Relaxed structures from a DFT study of an O vacancy holding one H in amorphous InGaZnO4 of low density (5.53 g/cm³)

They can include metastable forms and reference structures, such as a clean host or a free molecule. Learned potentials proposed many of the starting structures, and made any amorphous part.

A periodic cell (Ga24HIn24O95Zn24, charge +1), relaxed in r2SCAN:
168
Lattice="13.2654 0 0 0 13.2654 0 0 0 13.2654" pbc="T T T"
O 1.479 11.159 0.016
O 11.348 3.087 0.067
O 2.896 5.697 0.182
Ga 2.825 1.772 0.306
Zn 10.464 9.548 0.623
Zn 13.063 2.327 0.749
O 6.785 8.696 0.769
O 5.556 4.292 0.872
O 6.318 0.466 1.016
O 3.699 8.649 1
O 8.772 10.755 0.993
O 8.03 5.79 1.224
Zn 10.035 5.974 1.173
O 1.964 0.416 1.316
In 5.197 10.018 1.267
O 4.219 11.942 1.26
In 10.068 12.45 1.267
Ga 2.381 11.862 1.502
O 8.182 2.849 1.724
O 3.193 2.896 1.712
Zn 3.789 4.741 1.662
O 9.502 7.863 1.69
Zn 10.215 3.046 1.754
Ga 7.123 4.344 1.821
Ga 7.658 7.488 1.815
O 12.18 12.532 1.793
O 11.412 9.762 2.286
O 10.223 1.246 2.509
O 10.809 4.739 2.452
Ga 5.437 13.013 2.461
O 0.121 2.171 2.664
Zn 3.403 7.851 2.672
Zn 8.092 10.69 2.818
O 1.535 11.119 2.938
O 6.165 11.148 2.926
Zn 12.768 10.936 3.004
In 2.281 1.609 3.065
O 4.075 6.033 3.142
Ga 10.303 8.627 3.166
O 9.233 12.207 3.316
In 12.058 0.688 3.379
O 3.954 0.36 3.527
O 6.829 7.492 3.473
O 6.701 4.581 3.645
In 8.507 0.874 3.777
O 3.908 9.732 3.776
O 6.483 0.493 3.955
Ga 5.699 6.144 4.024
O 11.255 7.3 4.019
O 2.04 7.938 4.002
Ga 11.037 5.447 4.095
O 8.935 9.458 4.059
Ga 2.005 9.828 4.265
Zn 0.009 3.162 4.524
Ga 5.341 10.555 4.525
O 0.062 9.77 4.607
O 12.137 12.258 4.57
O 1.835 2.576 4.764
O 8.916 2.603 4.924
Ga 8.007 4.207 4.917
O 9.38 5.452 4.913
Zn 10.192 11.63 4.959
Ga 4.982 0.474 5.071
O 11.895 1.904 5.129
O 12.504 4.855 5.089
Zn 7.831 8.277 5.13
In 2.897 6.771 5.447
In 12.182 8.323 5.534
O 6.329 9.49 5.648
O 5.059 6.517 5.726
O 4.897 11.973 5.709
O 9.422 0.102 5.857
Ga 10.317 1.792 5.956
O 10.972 10.224 6.058
O 1.982 10.493 6.112
O 4.547 1.827 6.209
O 2.029 5.078 6.234
In 13.037 11.247 6.16
In 2.914 3.207 6.39
Ga 9.169 6.644 6.443
O 0.51 7.304 6.37
O 7.056 4.308 6.468
Ga 0.234 5.51 6.524
In 5.381 8.308 7.005
O 10.866 7.426 7.067
O 3.224 8.043 7.11
In 3.641 11.119 7.174
Zn 1.317 8.777 7.43
O 1.355 2.495 7.548
Zn 8.544 0.343 7.586
O 9.54 5.218 7.611
O 9.957 2.101 7.742
Zn 5.994 5.364 7.708
O 7.132 1.745 7.849
Ga 5.417 2.391 7.783
O 4.426 4.027 7.845
O 12.914 9.788 7.809
In 8.373 3.509 7.941
In 10.679 9.322 7.948
O 13.053 12.449 7.95
O 12.966 4.976 8.223
O 8.594 9.358 8.303
O 2.788 12.583 8.274
In 1.115 0.661 8.437
O 4.695 9.855 8.465
O 5.512 7.02 8.66
H 8.306 8.562 8.771
Ga 0.605 3.532 8.944
In 10.949 5.694 9.005
O 7.93 12.678 9.139
O 4.756 1.53 9.238
Ga 12.768 11.068 9.192
O 7.088 4.421 9.257
In 3.436 7.794 9.259
O 1.473 8.455 9.337
Zn 10.979 2.248 9.445
O 10.956 10.746 9.424
Zn 8.047 10.765 9.508
Zn 6.311 0.472 9.638
O 12.948 2.028 9.587
Zn 3.716 4.623 9.568
O 2.093 3.481 10.025
O 11.623 7.387 10.119
Ga 3.184 12.508 10.084
O 10.799 4.015 10.241
O 2.018 0.622 10.401
O 2.743 6.153 10.4
O 9.067 6.357 10.38
O 5.008 12.379 10.445
Zn 6.247 7.503 10.508
O 10.147 0.942 10.577
In 0.455 7.136 10.573
O 6.994 9.316 10.573
In 5.069 10.257 10.642
Zn 3.631 2.095 10.659
Ga 7.869 5.021 10.81
O 2.982 10.811 10.797
O 0.111 11.123 10.907
O 4.428 8.288 11.085
Ga 8.731 13.189 11.09
Zn 0.601 1.616 11.295
Zn 10.556 10.608 11.25
O 8.711 11.363 11.289
O 4.237 3.902 11.393
O 0.146 5.252 11.382
O 7.046 0.663 11.528
Ga 10.26 7.251 11.475
O 6.445 5.991 11.596
Ga 1.513 10.166 11.66
In 2.055 4.576 11.91
Zn 11.648 4.534 11.973
O 7.431 3.616 12.067
O 1.349 8.39 12.087
O 9.779 8.906 12.115
O 3.963 1.113 12.347
Zn 10.842 1.519 12.281
Ga 5.722 4.44 12.319
O 12.683 0.849 12.596
In 3.209 7.526 12.601
In 7.793 9.883 12.557
O 5.832 10.835 12.636
In 5.393 12.886 12.584
O 1.397 2.715 12.776
O 10.854 6.124 12.754
O 11.151 11.235 12.933
O 9.297 0.506 13.053
In 12.961 12.156 13.075
In 7.633 1.827 13.246

A periodic cell (Ga24HIn24O95Zn24, charge +1), relaxed in HSE06:
168
Lattice="13.2654 0 0 0 13.2654 0 0 0 13.2654" pbc="T T T"
O 1.456 11.182 0.01
O 11.366 3.069 0.1
O 2.924 5.7 0.149
Ga 2.832 1.763 0.304
Zn 10.452 9.551 0.629
Zn 13.09 2.314 0.743
O 6.795 8.724 0.782
O 5.557 4.292 0.859
O 6.304 0.468 1.016
O 3.718 8.652 1.017
O 8.768 10.768 0.988
O 8.014 5.817 1.221
Zn 10.024 5.99 1.198
O 1.984 0.419 1.33
In 5.201 10.027 1.265
O 4.216 11.933 1.266
In 10.054 12.449 1.275
Ga 2.377 11.862 1.496
Zn 3.791 4.742 1.649
O 3.194 2.893 1.702
O 8.183 2.882 1.682
O 9.494 7.876 1.709
Zn 10.211 3.047 1.768
Ga 7.119 4.363 1.805
Ga 7.653 7.506 1.828
O 12.147 12.545 1.784
O 11.402 9.771 2.294
O 10.791 4.747 2.472
Ga 5.442 13.011 2.465
O 10.204 1.254 2.551
O 0.132 2.145 2.665
Zn 3.42 7.853 2.697
Zn 8.095 10.693 2.823
O 1.533 11.101 2.919
O 6.158 11.148 2.931
Zn 12.769 10.936 3.004
In 2.302 1.617 3.06
O 4.088 6.031 3.113
Ga 10.303 8.635 3.179
O 9.232 12.213 3.318
In 12.05 0.695 3.374
O 3.97 0.373 3.525
O 6.818 7.491 3.478
O 6.715 4.601 3.634
In 8.514 0.863 3.827
O 3.903 9.738 3.776
O 6.494 0.491 3.959
Ga 5.686 6.148 4.023
O 11.275 7.316 4.015
O 2.052 7.939 4.024
Ga 11.056 5.466 4.099
O 8.922 9.446 4.058
Ga 2.009 9.832 4.265
Zn 0.018 3.153 4.504
Ga 5.331 10.555 4.526
O 0.072 9.765 4.612
O 12.181 12.277 4.562
O 1.857 2.593 4.743
O 8.91 2.622 4.934
Ga 8.027 4.241 4.897
O 9.413 5.463 4.939
Zn 10.222 11.676 4.953
Ga 4.991 0.473 5.069
O 11.893 1.909 5.123
O 12.52 4.852 5.075
Zn 7.808 8.289 5.143
In 2.86 6.77 5.476
In 12.199 8.325 5.533
O 5.007 6.541 5.704
O 6.281 9.476 5.663
O 4.895 11.976 5.706
O 9.428 0.133 5.855
Ga 10.322 1.823 5.955
O 10.997 10.268 6.024
O 1.996 10.525 6.09
In 13.066 11.245 6.145
O 4.545 1.817 6.208
O 2.027 5.061 6.24
In 2.92 3.196 6.377
O 0.498 7.275 6.373
O 7.104 4.405 6.453
Ga 0.229 5.483 6.527
Ga 9.187 6.643 6.472
O 10.855 7.499 7.036
In 5.32 8.302 7.004
O 3.183 8.022 7.145
In 3.638 11.126 7.164
O 1.393 2.447 7.539
Zn 1.278 8.728 7.474
Zn 8.532 0.384 7.59
O 9.599 5.23 7.644
O 9.96 2.127 7.739
Zn 5.999 5.36 7.736
O 7.143 1.797 7.774
Ga 5.416 2.374 7.78
O 4.434 4.009 7.835
O 12.912 9.782 7.776
In 8.383 3.543 7.898
In 10.631 9.385 7.873
O 13.078 12.421 7.943
O 12.962 4.922 8.21
O 8.553 9.51 8.185
O 2.803 12.571 8.281
In 1.129 0.627 8.433
H 8.186 8.667 8.46
O 4.663 9.857 8.46
O 5.494 7.031 8.652
Ga 0.611 3.481 8.91
In 10.969 5.636 9.081
O 7.926 12.714 9.147
O 4.786 1.524 9.245
O 7.113 4.415 9.242
Ga 12.766 11.036 9.175
In 3.409 7.784 9.281
Zn 10.992 2.216 9.448
O 1.45 8.442 9.382
O 10.962 10.703 9.413
Zn 3.69 4.6 9.55
Zn 8.014 10.787 9.515
O 12.966 1.977 9.553
Zn 6.305 0.452 9.672
O 2.071 3.466 10.022
Ga 3.188 12.489 10.087
O 11.637 7.323 10.166
O 10.9 3.967 10.291
O 2.035 0.609 10.389
O 2.734 6.129 10.363
O 9.104 6.275 10.434
Zn 6.226 7.504 10.502
O 5.004 12.358 10.46
O 10.146 0.937 10.597
In 0.452 7.138 10.632
O 6.972 9.327 10.573
In 5.049 10.243 10.649
Zn 3.635 2.074 10.66
Ga 7.849 4.996 10.817
O 2.977 10.807 10.816
O 0.101 11.099 10.89
O 4.404 8.281 11.093
Ga 8.736 13.187 11.103
Zn 10.55 10.578 11.244
Zn 0.616 1.603 11.281
O 8.712 11.36 11.282
O 4.224 3.884 11.382
O 0.178 5.287 11.475
Ga 10.263 7.228 11.505
O 7.052 0.642 11.555
O 6.425 5.973 11.572
Ga 1.5 10.173 11.665
In 2.072 4.571 11.899
Zn 11.683 4.543 12.037
O 7.399 3.592 12.053
O 1.359 8.402 12.116
O 9.762 8.888 12.117
Zn 10.852 1.512 12.3
Ga 5.702 4.43 12.309
O 3.965 1.091 12.352
O 12.699 0.835 12.583
In 3.204 7.547 12.635
In 7.79 9.892 12.556
O 5.828 10.834 12.636
In 5.393 12.877 12.595
O 1.416 2.705 12.764
O 10.874 6.134 12.797
O 11.144 11.225 12.925
O 9.296 0.51 13.073
In 12.934 12.151 13.081
In 7.627 1.82 13.254
